Relaxed structures: P6422 TaSi2(10-10) on P4/nmm LaCuOS(102)

3 cells of TaSi2(10-10) on 2 of LaCuOS(102), with [1-21-3] along [010]; the film is strained by +0.9% and −2.7% in the plane and +0.5% along its normal. The learned potential PET-MAD placed the film on the substrate, for up to three pairs of terminations. DFT then relaxed up to 6 Å on each side of the interface, with the rest of the substrate held and the rest of the film rigid, and the same atoms of each slab alone.

The interface (28 Cu, 28 La, 28 O, 28 S, 54 Si and 27 Ta atoms), relaxed in r2SCAN+rVV10:
193
Lattice="7.929 0 0 0 11.5979 0 0 0 46.08" pbc="T T F"
O 0 1.165 7.073
O 3.964 1.165 7.073
Cu 0.004 7.125 7.653
Cu 3.969 7.125 7.653
S 0.002 9.42 7.673
S 3.966 9.42 7.673
La 3.963 3.402 7.757
La 7.928 3.402 7.757
La 1.979 0.236 7.858
La 5.943 0.236 7.858
S 1.986 5.981 7.932
S 5.95 5.981 7.932
O 1.982 2.492 8.539
O 5.947 2.492 8.539
Cu 1.983 8.502 8.656
Cu 5.948 8.502 8.656
O 0 3.828 10.001
O 3.964 3.828 10.001
Cu 0.002 9.699 10.02
Cu 3.966 9.699 10.02
S 0.006 0.429 10.521
S 3.97 0.429 10.521
La 3.962 6.136 10.598
La 7.927 6.136 10.598
La 1.981 2.91 10.898
La 5.945 2.91 10.898
S 1.986 8.666 10.994
S 5.95 8.666 10.994
O 1.982 5.188 11.446
O 5.947 5.188 11.446
Cu 1.984 11.006 11.422
Cu 5.949 11.006 11.422
Cu 0 0.756 12.89
Cu 3.965 0.756 12.89
O 0 6.555 12.89
O 3.965 6.555 12.89
S 0 3.095 13.415
S 3.965 3.095 13.415
La 0 8.835 13.471
La 3.965 8.835 13.471
La 1.982 5.631 13.755
La 5.947 5.631 13.755
S 1.982 11.371 13.811
S 5.947 11.371 13.811
Cu 1.982 2.112 14.336
Cu 5.947 2.112 14.336
O 1.982 7.911 14.336
O 5.947 7.911 14.336
Cu 0 3.467 15.783
Cu 3.965 3.467 15.783
O 0 9.266 15.783
O 3.965 9.266 15.783
S 0 5.806 16.308
S 3.965 5.806 16.308
La 0 11.545 16.364
La 3.965 11.545 16.364
La 1.982 8.342 16.649
La 5.947 8.342 16.649
S 1.982 2.483 16.704
S 5.947 2.483 16.704
Cu 1.982 4.822 17.23
Cu 5.947 4.822 17.23
O 1.982 10.621 17.23
O 5.947 10.621 17.23
O 0 0.378 18.676
O 3.965 0.378 18.676
Cu 0 6.177 18.676
Cu 3.965 6.177 18.676
S 0 8.516 19.202
S 3.965 8.516 19.202
La 0 2.657 19.258
La 3.965 2.657 19.258
La 1.982 11.052 19.542
La 5.947 11.052 19.542
S 1.982 5.194 19.598
S 5.947 5.194 19.598
O 1.982 1.733 20.123
O 5.947 1.733 20.123
Cu 1.982 7.532 20.123
Cu 5.947 7.532 20.123
Cu 7.892 8.899 21.521
O 0.005 3.076 21.578
O 3.963 3.078 21.603
Cu 4.01 8.932 21.605
S 0.03 11.183 22.046
La 0.011 5.379 22.079
La 3.954 5.405 22.124
S 3.973 11.237 22.054
La 5.957 2.11 22.429
La 1.983 2.161 22.454
S 2.007 7.94 22.451
S 5.944 7.89 22.484
O 5.927 4.442 22.954
O 2.003 4.499 23.004
Cu 2.037 10.342 22.971
Cu 5.939 10.329 22.956
O 7.903 5.952 24.347
O 4.008 5.976 24.493
La 0.086 8.301 24.778
S 0.032 2.506 24.89
La 5.971 4.908 25.171
La 3.953 8.226 25.156
S 6.03 10.601 25.238
S 3.812 2.54 25.285
La 1.93 5.093 25.296
S 1.94 10.721 25.287
O 1.941 7.414 25.698
Cu 7.843 0.362 25.914
Cu 5.173 0.88 26.022
O 6.145 7.193 25.997
Cu 1.927 1.768 26.548
Cu 7.467 2.788 27.074
Ta 4.233 2.885 27.695
Ta 1.68 10.652 27.681
Ta 6.663 6.951 27.819
Si 7.894 4.774 28.22
Si 5.418 0.778 28.306
Si 3.1 5.079 28.318
Si 0.383 1.094 28.36
Si 2.79 8.545 28.351
Si 5.564 9.071 28.419
Si 0.26 8.787 28.794
Si 2.888 1.02 28.865
Si 5.487 4.883 28.878
Ta 6.616 2.674 29.717
Ta 1.713 3.227 29.66
Ta 1.339 6.528 29.689
Ta 4.369 7.083 29.745
Ta 3.979 10.451 29.793
Ta 7.007 10.951 29.771
Si 4.169 2.95 30.495
Si 1.525 10.678 30.523
Si 6.829 6.821 30.566
Si 5.32 0.787 31.131
Si 0.389 1.274 31.114
Si 0.027 4.625 31.085
Si 3.028 5.117 31.092
Si 2.668 8.508 31.113
Si 5.682 8.994 31.133
Ta 2.85 1.016 31.808
Ta 5.492 4.887 31.814
Ta 0.216 8.752 31.822
Si 6.587 2.601 32.438
Si 1.75 3.306 32.412
Si 1.304 6.457 32.415
Si 4.407 7.173 32.444
Si 7.046 11.035 32.442
Si 3.941 10.33 32.452
Si 4.169 2.95 33.119
Si 6.819 6.816 33.135
Si 1.53 10.685 33.132
Ta 5.288 0.698 33.865
Ta 0.415 1.337 33.867
Ta 0.002 4.564 33.865
Ta 3.058 5.203 33.867
Ta 2.645 8.43 33.865
Ta 5.701 9.069 33.867
Si 2.852 1.02 34.649
Si 5.495 4.886 34.649
Si 0.209 8.752 34.649
Si 6.613 2.688 35.249
Si 1.735 3.218 35.249
Si 1.327 6.554 35.249
Si 4.378 7.084 35.249
Si 3.97 10.42 35.249
Si 7.021 10.95 35.249
Ta 4.173 2.951 35.92
Ta 6.816 6.817 35.92
Ta 1.53 10.684 35.92
Si 5.258 0.638 36.529
Si 0.452 1.403 36.528
Si 7.901 4.505 36.529
Si 3.095 5.269 36.528
Si 2.615 8.37 36.529
Si 5.738 9.135 36.528
Si 2.853 1.016 37.349
Si 5.496 4.882 37.349
Si 0.21 8.748 37.349
Ta 6.578 2.582 37.958
Ta 1.777 3.32 37.956
Ta 1.292 6.448 37.958
Ta 4.42 7.186 37.956
Ta 3.935 10.314 37.958
Ta 7.063 11.052 37.956
Si 4.178 2.949 38.715
Si 6.821 6.815 38.715
Si 1.535 10.681 38.715
Si 5.018 0.69 39.119
Si 0.704 1.342 39.12
Si 7.661 4.556 39.119
Si 3.346 5.208 39.12
Si 2.374 8.422 39.119
Si 5.99 9.074 39.12

The strained slab of P6422 TaSi2(10-10) alone (54 Si and 27 Ta atoms), relaxed in r2SCAN+rVV10:
81
Lattice="7.929 0 0 0 11.5979 0 0 0 25.6" pbc="T T F"
Ta 4.189 2.942 7.147
Ta 6.832 6.808 7.147
Ta 1.546 10.674 7.147
Si 5.411 0.807 7.485
Si 0.322 1.209 7.479
Si 0.124 4.673 7.485
Si 2.965 5.075 7.479
Si 2.767 8.539 7.485
Si 5.608 8.941 7.479
Si 2.875 1.005 8.194
Si 5.518 4.871 8.194
Si 0.232 8.737 8.194
Ta 6.657 2.658 8.964
Ta 1.734 3.221 8.963
Ta 1.371 6.524 8.964
Ta 4.377 7.087 8.963
Ta 4.013 10.39 8.964
Ta 7.02 10.953 8.963
Si 4.195 2.94 9.774
Si 6.838 6.806 9.774
Si 1.552 10.672 9.774
Si 5.339 0.766 10.346
Si 0.408 1.247 10.346
Si 0.053 4.632 10.346
Si 3.051 5.113 10.346
Si 2.696 8.498 10.346
Si 5.694 8.979 10.346
Ta 2.873 1.008 11.052
Ta 5.516 4.874 11.052
Ta 0.23 8.739 11.052
Si 6.609 2.585 11.671
Si 1.781 3.295 11.672
Si 1.323 6.451 11.671
Si 4.424 7.161 11.672
Si 3.966 10.317 11.671
Si 7.067 11.027 11.672
Si 4.195 2.941 12.387
Si 6.838 6.807 12.387
Si 1.552 10.673 12.387
Ta 5.309 0.688 13.106
Ta 0.436 1.327 13.108
Ta 0.023 4.554 13.106
Ta 3.079 5.192 13.108
Ta 2.666 8.42 13.106
Ta 5.722 9.059 13.108
Si 2.873 1.01 13.89
Si 5.516 4.876 13.89
Si 0.23 8.742 13.89
Si 6.634 2.677 14.49
Si 1.756 3.208 14.49
Si 1.348 6.543 14.49
Si 4.399 7.074 14.49
Si 3.991 10.409 14.49
Si 7.042 10.94 14.49
Ta 4.194 2.941 15.161
Ta 6.837 6.807 15.161
Ta 1.551 10.673 15.161
Si 5.279 0.628 15.77
Si 0.473 1.392 15.769
Si 7.922 4.494 15.77
Si 3.116 5.258 15.769
Si 2.636 8.36 15.77
Si 5.759 9.124 15.769
Si 2.874 1.006 16.59
Si 5.517 4.872 16.59
Si 0.231 8.738 16.59
Ta 6.599 2.571 17.199
Ta 1.798 3.309 17.197
Ta 1.313 6.438 17.199
Ta 4.441 7.175 17.197
Ta 3.956 10.303 17.199
Ta 7.084 11.041 17.197
Si 4.199 2.939 17.957
Si 6.842 6.805 17.957
Si 1.556 10.671 17.957
Si 5.038 0.68 18.361
Si 0.724 1.332 18.361
Si 7.682 4.546 18.361
Si 3.367 5.198 18.361
Si 2.395 8.412 18.361
Si 6.01 9.064 18.361

The interface (28 Cu, 28 La, 28 O, 28 S, 54 Si and 27 Ta atoms), relaxed in r2SCAN+rVV10:
193
Lattice="7.929 0 0 0 11.5979 0 0 0 46.08" pbc="T T F"
O 0 1.165 7.119
O 3.964 1.165 7.119
Cu 0.004 7.125 7.699
Cu 3.969 7.125 7.699
S 0.002 9.42 7.718
S 3.966 9.42 7.718
La 3.963 3.402 7.802
La 7.928 3.402 7.802
La 1.979 0.236 7.904
La 5.943 0.236 7.904
S 1.986 5.981 7.977
S 5.95 5.981 7.977
O 1.982 2.492 8.585
O 5.947 2.492 8.585
Cu 1.983 8.502 8.702
Cu 5.948 8.502 8.702
O 0 3.828 10.047
O 3.964 3.828 10.047
Cu 0.002 9.699 10.065
Cu 3.966 9.699 10.065
S 0.006 0.429 10.566
S 3.97 0.429 10.566
La 3.962 6.136 10.643
La 7.927 6.136 10.643
La 1.981 2.91 10.944
La 5.945 2.91 10.944
S 1.986 8.666 11.039
S 5.95 8.666 11.039
O 1.982 5.188 11.492
O 5.947 5.188 11.492
Cu 1.984 11.006 11.467
Cu 5.949 11.006 11.467
Cu 0 0.756 12.935
Cu 3.965 0.756 12.935
O 0 6.555 12.935
O 3.965 6.555 12.935
S 0 3.095 13.46
S 3.965 3.095 13.46
La 0 8.835 13.516
La 3.965 8.835 13.516
La 1.982 5.631 13.801
La 5.947 5.631 13.801
S 1.982 11.371 13.857
S 5.947 11.371 13.857
Cu 1.982 2.112 14.382
Cu 5.947 2.112 14.382
O 1.982 7.911 14.382
O 5.947 7.911 14.382
Cu 0 3.467 15.828
Cu 3.965 3.467 15.828
O 0 9.266 15.828
O 3.965 9.266 15.828
S 0 5.806 16.354
S 3.965 5.806 16.354
La 0 11.545 16.41
La 3.965 11.545 16.41
S 1.982 2.483 16.75
S 5.947 2.483 16.75
La 1.982 8.342 16.694
La 5.947 8.342 16.694
Cu 1.982 4.822 17.275
Cu 5.947 4.822 17.275
O 1.982 10.621 17.275
O 5.947 10.621 17.275
O 0 0.378 18.722
O 3.965 0.378 18.722
Cu 0 6.177 18.722
Cu 3.965 6.177 18.722
S 0 8.516 19.247
S 3.965 8.516 19.247
La 0 2.657 19.303
La 3.965 2.657 19.303
S 1.982 5.194 19.643
S 5.947 5.194 19.643
La 1.982 11.052 19.587
La 5.947 11.052 19.587
O 1.982 1.733 20.169
O 5.947 1.733 20.169
Cu 1.982 7.532 20.169
Cu 5.947 7.532 20.169
O 0.001 3.092 21.647
O 3.976 3.098 21.608
Cu 0.015 8.88 21.616
Cu 3.947 8.864 21.587
S 3.947 11.174 22.061
S 7.872 11.213 22.059
La -0.001 5.383 22.197
La 3.988 5.367 22.189
La 1.998 2.14 22.494
La 5.949 2.129 22.491
S 1.978 7.868 22.568
S 5.957 7.867 22.56
Cu 5.941 10.223 22.862
Cu 1.909 10.268 22.894
O 1.978 4.484 23.04
O 5.972 4.462 23.097
O 3.999 5.938 24.527
O 0.012 5.98 24.597
S 3.988 2.441 24.82
La 3.966 8.297 24.946
Cu 3.927 0.172 25.095
S 1.904 10.679 25.144
S 0.055 2.562 25.165
La 0.042 8.256 25.155
La 2.014 4.95 25.308
S 5.89 10.618 25.27
La 5.96 4.906 25.378
O 5.911 7.331 25.992
O 2.105 7.315 26.076
Cu 0.031 0.548 26.219
Cu 2.301 1.724 26.213
Si 0.021 2.92 27.55
Si 5.391 10.565 27.545
Cu 4.286 1.061 27.584
Si 2.463 7.062 27.738
Si 5.747 7.123 27.671
Si 3.211 3.203 27.793
Si 0.61 10.679 27.817
Si 5.61 3.061 28.287
Si 2.953 10.743 28.312
Si 0.143 6.861 28.424
Ta 6.724 0.786 28.973
Ta 1.725 1.374 28.969
Ta 1.423 4.686 28.955
Ta 4.371 5.306 28.955
Ta 4.072 8.555 29.049
Ta 7.002 9.122 29.06
Si 6.858 4.977 29.764
Si 1.579 8.804 29.77
Si 4.228 1.082 29.921
Si 0.091 2.782 30.384
Si 3.084 3.284 30.388
Si 2.734 6.648 30.432
Si 5.367 10.515 30.428
Si 0.443 11.008 30.418
Si 5.71 7.136 30.452
Ta 5.555 3.021 31.072
Ta 0.258 6.896 31.115
Ta 2.903 10.761 31.111
Si 6.646 0.749 31.709
Si 1.822 1.447 31.715
Si 1.347 4.609 31.701
Si 4.459 5.302 31.706
Si 3.99 8.484 31.727
Si 7.116 9.178 31.729
Si 4.236 1.101 32.444
Si 6.869 4.958 32.392
Si 1.585 8.826 32.409
Ta 0.059 2.708 33.142
Ta 3.115 3.347 33.144
Ta 2.702 6.574 33.142
Ta 5.758 7.213 33.144
Ta 5.345 10.44 33.142
Ta 0.472 11.079 33.144
Si 5.552 3.031 33.923
Si 0.266 6.897 33.923
Si 2.909 10.763 33.923
Si 6.694 0.83 34.544
Si 1.766 1.364 34.545
Si 1.408 4.696 34.544
Si 4.41 5.23 34.545
Si 4.051 8.562 34.544
Si 7.053 9.096 34.545
Ta 4.231 1.095 35.188
Ta 6.874 4.96 35.188
Ta 1.588 8.826 35.188
Si 0.035 2.691 35.872
Si 3.141 3.367 35.874
Si 2.678 6.557 35.872
Si 5.784 7.233 35.874
Si 5.321 10.422 35.872
Si 0.498 11.099 35.874
Si 5.553 3.029 36.466
Si 0.267 6.895 36.466
Si 2.91 10.761 36.466
Ta 1.805 1.398 37.245
Ta 4.447 5.264 37.245
Ta 7.09 9.13 37.245
Ta 6.658 0.79 37.25
Ta 1.372 4.656 37.25
Ta 4.015 8.522 37.25
Si 4.228 1.106 38.064
Si 6.871 4.972 38.064
Si 1.585 8.838 38.064
Si 0.079 2.597 38.723
Si 3.12 3.441 38.718
Si 2.722 6.463 38.723
Si 5.763 7.307 38.718
Si 5.365 10.329 38.723
Si 0.477 11.172 38.718
Ta 5.565 3.024 39.06
Ta 0.279 6.89 39.06
Ta 2.922 10.756 39.06

The strained slab of P6422 TaSi2(10-10) alone (54 Si and 27 Ta atoms), relaxed in r2SCAN+rVV10:
81
Lattice="7.929 0 0 0 11.5979 0 0 0 25.6" pbc="T T F"
Si 7.878 2.976 7.115
Si 3.224 3.073 7.118
Si 2.592 6.842 7.115
Si 5.867 6.939 7.118
Si 5.235 10.708 7.114
Si 0.581 10.805 7.118
Si 5.552 3.026 7.711
Si 0.266 6.892 7.711
Si 2.909 10.758 7.711
Ta 6.727 0.819 8.363
Ta 1.73 1.366 8.363
Ta 1.441 4.684 8.363
Ta 4.373 5.232 8.363
Ta 4.084 8.55 8.363
Ta 7.016 9.098 8.363
Si 4.229 1.093 9.058
Si 6.872 4.959 9.058
Si 1.586 8.825 9.058
Si 0.079 2.79 9.746
Si 3.092 3.261 9.748
Si 2.722 6.657 9.746
Si 5.736 7.127 9.748
Si 5.365 10.523 9.746
Si 0.45 10.993 9.748
Ta 5.55 3.026 10.469
Ta 0.264 6.892 10.469
Ta 2.907 10.758 10.469
Si 6.633 0.748 11.064
Si 1.823 1.437 11.064
Si 1.348 4.614 11.064
Si 4.466 5.303 11.064
Si 3.991 8.48 11.064
Si 7.11 9.169 11.064
Si 4.229 1.093 11.753
Si 6.872 4.959 11.753
Si 1.586 8.825 11.753
Ta 0.057 2.705 12.498
Ta 3.113 3.344 12.501
Ta 2.7 6.571 12.498
Ta 5.756 7.21 12.501
Ta 5.343 10.437 12.498
Ta 0.47 11.076 12.501
Si 5.55 3.028 13.28
Si 0.264 6.894 13.28
Si 2.907 10.76 13.28
Si 6.691 0.828 13.901
Si 1.764 1.361 13.901
Si 1.405 4.694 13.901
Si 4.407 5.227 13.901
Si 4.048 8.559 13.901
Si 7.05 9.093 13.901
Ta 4.229 1.092 14.545
Ta 6.872 4.958 14.545
Ta 1.586 8.824 14.545
Si 0.032 2.688 15.228
Si 3.139 3.364 15.231
Si 2.675 6.554 15.228
Si 5.782 7.23 15.231
Si 5.318 10.42 15.228
Si 0.496 11.096 15.231
Si 5.551 3.026 15.823
Si 0.265 6.892 15.823
Si 2.908 10.758 15.823
Ta 6.656 0.787 16.606
Ta 1.802 1.395 16.602
Ta 1.37 4.653 16.606
Ta 4.445 5.261 16.602
Ta 4.013 8.519 16.606
Ta 7.088 9.127 16.602
Si 4.226 1.103 17.42
Si 6.869 4.969 17.42
Si 1.583 8.835 17.42
Si 0.077 2.594 18.08
Si 3.118 3.438 18.074
Si 2.72 6.46 18.08
Si 5.761 7.304 18.074
Si 5.363 10.326 18.08
Si 0.475 11.17 18.074
Ta 5.563 3.022 18.416
Ta 0.277 6.888 18.416
Ta 2.92 10.754 18.416
